Relaxed structures from a DFT study of gaseous Ru(allyl)I(CO); name: (allyl)(carbonyl)iodoruthenium

They can include metastable forms and fragments. An ion may have rearranged or come apart. Learned potentials proposed many of the starting structures.

The neutral form of Ru(allyl)I(CO) (4 C, 5 H, 1 I, 1 O and 1 Ru atoms, singlet), relaxed in ωB97X-D3(BJ):
12
pbc="F F F"
Ru -0.744 0.366 -0.645
C -0.545 -0.255 1.357
C 0.672 -0.525 0.687
C 0.599 -1.25 -0.526
H -0.56 0.458 2.172
H -1.301 -1.039 1.42
H 1.558 0.057 0.917
H -0.079 -2.103 -0.594
H 1.468 -1.309 -1.169
I -2.562 1.212 -2.214
C 0.38 1.755 -0.695
O 1.115 2.634 -0.71

The cation of Ru(allyl)I(CO) (4 C, 5 H, 1 I, 1 O and 1 Ru atoms, charge +1, doublet), relaxed in ωB97X-D3(BJ):
12
pbc="F F F"
Ru -0.761 0.133 -0.83
C 0.116 0.725 0.978
C 0.579 -0.613 0.752
C -0.407 -1.569 0.57
H 0.827 1.543 0.952
H -0.733 0.878 1.642
H 1.609 -0.811 0.477
H -1.365 -1.469 1.084
H -0.172 -2.552 0.176
I -2.066 2.037 -1.727
C 0.722 0.677 -1.766
O 1.651 1.02 -2.308

The anion of Ru(allyl)I(CO) (4 C, 5 H, 1 I, 1 O and 1 Ru atoms, charge -1, doublet), relaxed in ωB97X-D3(BJ):
12
pbc="F F F"
Ru 0.297 0.02 0.865
C -1.074 -1.234 -0.364
C -0.852 0.045 -0.92
C 0.474 0.459 -1.22
H -2.063 -1.501 -0.009
H -0.443 -2.069 -0.663
H -1.653 0.782 -0.921
H 0.642 1.469 -1.578
H 1.173 -0.281 -1.615
I -0.022 -1.293 3.19
C 1.422 1.355 1.467
O 2.098 2.249 1.769
